Relaxed surfaces of NiSe (R3m)

Miller indices refer to the conventional cell with roughly a = 9.9 Å, c = 3.3 Å. A slab's termination, or an adsorbate's site, needn't be the most stable one. Unless it was free, the lattice is the bulk crystal's, which may come from another functional.

A (11-20) slab (12 Ni and 12 Se atoms), relaxed in r2SCAN:
24
Lattice="5.8756 0 0 1.2587 6.5559 0 0 0 22.3663" pbc="T T F"
Se 1.462 3.095 6.867
Se 2.092 6.373 6.867
Ni 5.522 1.781 7.518
Ni 6.151 5.059 7.518
Se 3.963 0.423 8.548
Se 4.593 3.701 8.548
Ni 1.737 1.238 8.647
Ni 2.367 4.516 8.647
Ni 5.484 1.637 9.999
Ni 6.114 4.915 9.999
Se 1.627 3.005 10.351
Se 2.256 6.283 10.351
Se 4.247 1.347 12.015
Se 4.876 4.625 12.015
Ni 2.857 3.244 12.37
Ni 3.486 6.522 12.37
Ni 4.982 2.855 13.718
Ni 5.612 6.133 13.718
Se 1.334 2.044 13.824
Se 1.963 5.322 13.824
Ni 2.263 0.127 14.848
Ni 2.893 3.405 14.848
Se 4.08 1.439 15.497
Se 4.709 4.717 15.497

A (11-20) slab with CO2H added as an adsorbate (1 C, 1 H, 24 Ni, 2 O and 24 Se atoms, net moment 0.4 μB), relaxed in r2SCAN with the first 24 atoms held:
52
Lattice="-4.6169 6.5559 0 -7.1343 -6.5559 0 0 0 22.3663" pbc="T T F"
Se -5.672 -3.461 5.617
Se -10.918 -0.183 5.617
Se -5.043 -0.183 5.617
Se -4.413 3.095 5.617
Ni -7.488 -4.775 6.268
Ni -6.859 -1.497 6.268
Ni -6.229 1.781 6.268
Ni -5.6 5.059 6.268
Se -8.417 -2.855 7.298
Se -7.788 0.423 7.298
Se -1.912 0.423 7.298
Se -7.159 3.701 7.298
Ni -4.768 -2.04 7.397
Ni -10.014 1.238 7.397
Ni -4.138 1.238 7.397
Ni -3.509 4.516 7.397
Ni -7.525 -4.919 8.749
Ni -6.896 -1.641 8.749
Ni -6.267 1.637 8.749
Ni -5.637 4.915 8.749
Se -5.508 -3.551 9.101
Se -10.754 -0.273 9.101
Se -4.878 -0.273 9.101
Se -4.249 3.005 9.101
Se -2.276 -1.959 10.743
Se -1.67 1.35 10.746
Se -8.143 -1.898 10.769
Se -7.466 1.357 10.785
Ni -4.283 -3.331 11.1
Ni -3.641 -0.062 11.097
Ni -9.5 0.054 11.156
Ni -3.069 3.233 11.194
Se -3.902 5.277 12.283
Ni -8.047 -3.745 12.445
Se -5.806 -4.6 12.504
Se -5.147 -1.243 12.547
Ni -1.499 -0.469 12.454
Ni -7.386 -0.371 12.468
Ni -6.762 2.836 12.507
Se -4.533 2.107 12.749
Ni -4.268 -3.231 13.565
Ni -3.578 0.109 13.568
Ni -9.54 -0.152 13.721
Ni -2.921 3.535 13.758
Se -7.911 -2.014 14.06
Se -2.449 -1.9 14.235
Se -1.727 1.38 14.218
Se -7.75 1.334 14.268
C -10.464 -0.771 15.28
O -3.605 4.579 15.377
H -10.584 0.905 16.115
O -10.827 -0.008 16.313

A (11-20) slab with CO2H added as an adsorbate (1 C, 1 H, 24 Ni, 2 O and 24 Se atoms, net moment 0.4 μB), relaxed in r2SCAN with the first 24 atoms held:
52
Lattice="-4.6169 6.5559 0 -7.1343 -6.5559 0 0 0 22.3663" pbc="T T F"
Se -5.672 -3.461 5.617
Se -10.918 -0.183 5.617
Se -5.043 -0.183 5.617
Se -4.413 3.095 5.617
Ni -7.488 -4.775 6.268
Ni -6.859 -1.497 6.268
Ni -6.229 1.781 6.268
Ni -5.6 5.059 6.268
Se -8.417 -2.855 7.298
Se -7.788 0.423 7.298
Se -1.912 0.423 7.298
Se -7.159 3.701 7.298
Ni -4.768 -2.04 7.397
Ni -10.014 1.238 7.397
Ni -4.138 1.238 7.397
Ni -3.509 4.516 7.397
Ni -7.525 -4.919 8.749
Ni -6.896 -1.641 8.749
Ni -6.267 1.637 8.749
Ni -5.637 4.915 8.749
Se -5.508 -3.551 9.101
Se -10.754 -0.273 9.101
Se -4.878 -0.273 9.101
Se -4.249 3.005 9.101
Se -8.116 -1.921 10.762
Se -2.3 -1.902 10.752
Se -7.483 1.324 10.758
Se -1.643 1.352 10.767
Ni -4.265 -3.36 11.087
Ni -9.511 -0.038 11.105
Ni -3.005 3.284 11.099
Ni -3.671 0.006 11.196
Ni -8.015 -3.684 12.447
Se -4.514 2.028 12.441
Ni -6.745 2.822 12.44
Ni -7.4 -0.42 12.482
Ni -1.55 -0.399 12.462
Se -3.918 5.294 12.531
Se -5.804 -4.496 12.577
Se -5.165 -1.154 12.68
Ni -4.222 -3.136 13.549
Ni -9.519 0.11 13.573
Ni -2.972 3.355 13.571
Ni -3.615 0.167 13.769
Se -2.28 -1.952 14.148
Se -8.328 -1.846 14.243
Se -7.726 1.431 14.221
Se -1.69 1.394 14.21
C -4.337 0.543 15.506
O -4.887 1.579 15.743
H -3.685 -1.141 16.079
O -4.191 -0.401 16.449

A (11-20) slab with CO2H added as an adsorbate (1 C, 1 H, 24 Ni, 2 O and 24 Se atoms, net moment 0.1 μB), relaxed in r2SCAN with the first 24 atoms held:
52
Lattice="-4.6169 6.5559 0 -7.1343 -6.5559 0 0 0 22.3663" pbc="T T F"
Se -5.672 -3.461 5.617
Se -10.918 -0.183 5.617
Se -5.043 -0.183 5.617
Se -4.413 3.095 5.617
Ni -7.488 -4.775 6.268
Ni -6.859 -1.497 6.268
Ni -6.229 1.781 6.268
Ni -5.6 5.059 6.268
Se -8.417 -2.855 7.298
Se -7.788 0.423 7.298
Se -1.912 0.423 7.298
Se -7.159 3.701 7.298
Ni -4.768 -2.04 7.397
Ni -10.014 1.238 7.397
Ni -4.138 1.238 7.397
Ni -3.509 4.516 7.397
Ni -7.525 -4.919 8.749
Ni -6.896 -1.641 8.749
Ni -6.267 1.637 8.749
Ni -5.637 4.915 8.749
Se -5.508 -3.551 9.101
Se -10.754 -0.273 9.101
Se -4.878 -0.273 9.101
Se -4.249 3.005 9.101
Se -1.654 1.327 10.744
Se -8.157 -1.933 10.752
Se -2.242 -1.939 10.778
Se -7.51 1.358 10.777
Ni -3.668 -0.064 11.121
Ni -3.034 3.233 11.125
Ni -4.269 -3.259 11.171
Ni -9.546 -0.034 11.174
Se -5.791 -4.604 12.331
Ni -8 -3.762 12.47
Se -5.185 -1.331 12.519
Ni -7.421 -0.463 12.459
Ni -1.499 -0.454 12.501
Ni -6.778 2.882 12.487
Se -4.537 2.015 12.574
Se -3.887 5.313 12.603
Ni -3.619 0.028 13.573
Ni -2.951 3.374 13.586
Ni -4.283 -3.389 13.726
Ni -9.462 0.191 13.737
Se -7.368 1.257 14.114
Se -8.195 -1.955 14.195
Se -2.404 -1.932 14.232
Se -1.828 1.378 14.26
O -5.243 -3.572 15.407
O -10.277 0.746 15.417
C -5.705 -4.641 15.883
H -6.225 -4.54 16.846

A (11-20) slab (24 Ni and 24 Se atoms), relaxed in r2SCAN with the first 24 atoms held:
48
Lattice="-4.6169 6.5559 0 -7.1343 -6.5559 0 0 0 22.3663" pbc="T T F"
Se -5.672 -3.461 5.617
Se -10.918 -0.183 5.617
Se -5.043 -0.183 5.617
Se -4.413 3.095 5.617
Ni -7.488 -4.775 6.268
Ni -6.859 -1.497 6.268
Ni -6.229 1.781 6.268
Ni -5.6 5.059 6.268
Se -8.417 -2.855 7.298
Se -7.788 0.423 7.298
Se -1.912 0.423 7.298
Se -7.159 3.701 7.298
Ni -4.768 -2.04 7.397
Ni -10.014 1.238 7.397
Ni -4.138 1.238 7.397
Ni -3.509 4.516 7.397
Ni -7.525 -4.919 8.749
Ni -6.896 -1.641 8.749
Ni -6.267 1.637 8.749
Ni -5.637 4.915 8.749
Se -5.508 -3.551 9.101
Se -10.754 -0.273 9.101
Se -4.878 -0.273 9.101
Se -4.249 3.005 9.101
Se -8.138 -1.931 10.762
Se -2.26 -1.933 10.763
Se -7.506 1.347 10.763
Se -1.635 1.346 10.761
Ni -4.28 -3.313 11.117
Ni -9.527 -0.033 11.122
Ni -3.652 -0.039 11.119
Ni -3.022 3.243 11.119
Ni -8.031 -3.7 12.467
Ni -7.401 -0.423 12.47
Ni -1.527 -0.419 12.465
Ni -6.775 2.857 12.465
Se -5.805 -4.516 12.567
Se -5.174 -1.233 12.579
Se -4.548 2.041 12.57
Se -3.917 5.322 12.575
Ni -4.249 -3.155 13.594
Ni -9.491 0.125 13.599
Ni -3.615 0.129 13.597
Ni -2.987 3.401 13.594
Se -8.307 -1.841 14.249
Se -2.433 -1.84 14.243
Se -7.672 1.437 14.243
Se -1.793 1.437 14.243
